Relaxed surfaces of Bi4Ba3Sr9I4Br8 (C2)

Miller indices refer to the conventional cell with roughly a = 13.3 Å, b = 18.9 Å, c = 11.6 Å, beta = 125.3°. A slab's termination, or an adsorbate's site, needn't be the most stable one. Unless it was free, the lattice is the bulk crystal's, which may come from another functional.

A (021) slab (6 Ba, 8 Bi, 16 Br, 8 I and 18 Sr atoms), relaxed in r2SCAN with the first 28 atoms held:
56
Lattice="13.2835 0 0 0.1394 13.5597 0 0 0 25.8959" pbc="T T F"
Br 13.295 3.195 11.11
Br 3.656 6.609 11.148
Br 3.715 13.521 11.136
I 10.217 6.675 11.217
I 6.793 10.081 11.19
Sr 6.766 0.008 11.29
Sr 10.092 3.193 11.262
Ba 3.412 3.287 11.343
Bi 6.811 3.296 11.348
Sr 6.822 6.583 11.284
Br 13.382 10.111 11.35
Sr 10.207 10.16 11.305
Bi 10.195 13.456 11.308
Ba 0.318 13.419 11.355
Ba 3.403 6.748 14.541
Bi 6.816 6.71 14.582
Sr 10.115 6.804 14.61
Sr 6.78 10.008 14.587
Bi 10.086 10.091 14.586
Sr 10.177 13.379 14.598
I 10.172 3.306 14.676
Br 3.611 3.412 14.745
Sr 6.777 3.414 14.652
Br 3.44 10.058 14.727
Sr 13.384 10.101 14.69
Br 13.355 13.276 14.725
I 6.778 13.491 14.689
Br 13.316 6.928 14.751
Bi 3.446 3.299 7.803
I 0.275 6.731 7.767
I 3.537 9.943 7.751
Bi 0.323 13.361 7.841
Ba 10.235 13.294 7.943
Sr 3.433 0 7.992
Sr 0.191 3.124 7.982
Br 6.677 0.157 8.069
Br 10.08 3.105 8.05
Sr 6.699 3.374 8.139
Sr 3.548 6.545 8.069
Br 6.614 6.478 8.16
Br 10.518 10.049 8.22
Sr 0.288 10.104 8.229
Br 6.483 3.329 17.748
Br 10.43 13.525 17.695
Sr 3.422 3.411 17.802
Br 10.214 6.898 17.829
Br 6.655 9.949 17.793
Sr 0.203 13.427 17.786
Ba 6.767 6.57 17.947
Sr 0.164 6.874 17.9
Sr 3.417 9.987 17.864
Ba 10.105 10.287 17.945
I 0.15 3.271 18.136
Bi 3.405 6.67 18.068
Bi 0.183 10.178 18.091
I 3.327 0.01 18.173

A (021) slab (6 Ba, 8 Bi, 16 Br, 8 I and 18 Sr atoms), relaxed in r2SCAN with the first 28 atoms held:
56
Lattice="13.2835 0 0 0.1394 13.5597 0 0 0 26.0824" pbc="T T F"
Ba 10.183 13.459 11.331
Sr 0.137 3.159 11.377
Bi 3.443 3.243 11.376
Sr 3.534 6.53 11.388
Sr 0.274 10.125 11.442
Bi 0.313 13.421 11.372
Sr 3.612 13.514 11.4
Br 6.673 0.079 11.541
Br 10.081 3.209 11.517
Sr 6.741 3.253 11.48
Br 6.712 6.428 11.515
I 0.135 6.643 11.479
I 3.669 10.016 11.466
Br 10.392 10.122 11.535
Br 13.295 3.195 14.541
Br 3.656 6.609 14.579
I 10.217 6.675 14.648
I 6.793 10.081 14.621
Br 3.715 13.521 14.567
Sr 6.766 0.008 14.721
Sr 10.092 3.193 14.693
Sr 6.822 6.583 14.715
Sr 10.207 10.16 14.736
Bi 10.195 13.456 14.739
Ba 3.412 3.287 14.774
Bi 6.811 3.296 14.779
Br 13.382 10.111 14.781
Ba 0.318 13.419 14.786
Br 10.312 6.818 7.835
I 0.213 3.215 7.925
Br 6.889 9.745 7.942
I 3.66 13.399 7.939
Bi 3.607 6.588 7.962
Bi 0.313 10.002 8.029
Br 10.425 13.214 8.05
Sr 0.291 6.763 8.105
Sr 3.621 9.831 8.114
Sr 3.659 3.355 8.181
Ba 6.979 6.539 8.247
Ba 10.231 10.005 8.218
Sr 0.231 13.238 8.152
Br 6.776 3.319 8.377
Ba 3.408 6.757 17.88
Sr 0.108 10.044 17.899
Br 3.589 3.533 18.047
Sr 6.685 3.496 17.985
Sr 10.106 6.847 18.013
Sr 6.844 9.97 17.98
Sr 10.297 13.296 17.967
Bi 6.782 6.737 18.128
Bi 10.133 10.075 18.147
Br 13.393 13.103 18.058
I 10.112 3.281 18.174
Br 0.086 7.007 18.226
Br 3.289 9.93 18.157
I 6.862 13.507 18.179

A (20-1) slab (6 Ba, 8 Bi, 16 Br, 8 I and 18 Sr atoms), relaxed in r2SCAN with the first 28 atoms held:
56
Lattice="13.2835 0 0 -0.138 13.2828 0 0 0 26.2778" pbc="T T F"
Sr 0.003 -0.001 11.413
Sr 3.216 9.988 11.412
Br 3.031 13.189 11.416
Bi -0.031 3.305 11.496
Ba 3.368 3.31 11.505
Sr 0.039 6.604 11.505
Br 9.983 6.568 11.549
Bi 3.337 6.708 11.514
Br 0.041 9.944 11.461
I 6.63 10.104 11.489
I 9.754 13.26 11.521
Sr 9.971 3.392 11.598
Br 6.769 3.544 11.594
Sr 6.643 6.709 11.598
Br 0.107 6.576 14.679
Sr 0.014 3.397 14.783
Br 3.205 3.552 14.829
Sr 3.308 6.719 14.802
I 0.142 -0.001 14.895
Ba 6.601 3.334 14.933
Bi 10.009 3.38 14.895
Bi 6.607 6.747 14.895
Ba 10.02 6.788 14.857
I 3.206 10.113 14.895
Sr 10.027 0.092 15.006
Sr 6.601 10.046 14.988
Br 9.767 10.182 14.961
Br 6.711 13.248 15.11
Br 9.637 10.269 7.818
Br 6.675 13.047 7.833
Bi 13.195 0.03 8.007
Bi 3.26 9.945 7.977
Ba 3.349 0.014 8.051
Br 3.054 3.496 8.121
Ba 13.089 9.945 8.123
Sr 9.926 0.01 8.207
I 9.806 3.313 8.218
I 6.715 6.716 8.221
Sr 6.531 10.014 8.176
Sr 13.151 3.281 8.294
Br 0.144 6.515 8.287
Sr 3.357 6.712 8.303
Sr 10.085 3.361 18.114
Sr 6.524 6.779 18.113
Sr 0.158 0.132 18.205
I 0.167 3.43 18.159
I 3.175 6.809 18.178
Sr 3.311 10.13 18.208
Br 6.882 3.393 18.269
Br 9.709 6.582 18.255
Ba 10.001 10.064 18.335
Sr 6.687 13.269 18.262
Bi 10.15 0.129 18.429
Bi 6.567 10.026 18.42
Br 3.236 13.174 18.438
Br 0.202 10.399 18.606
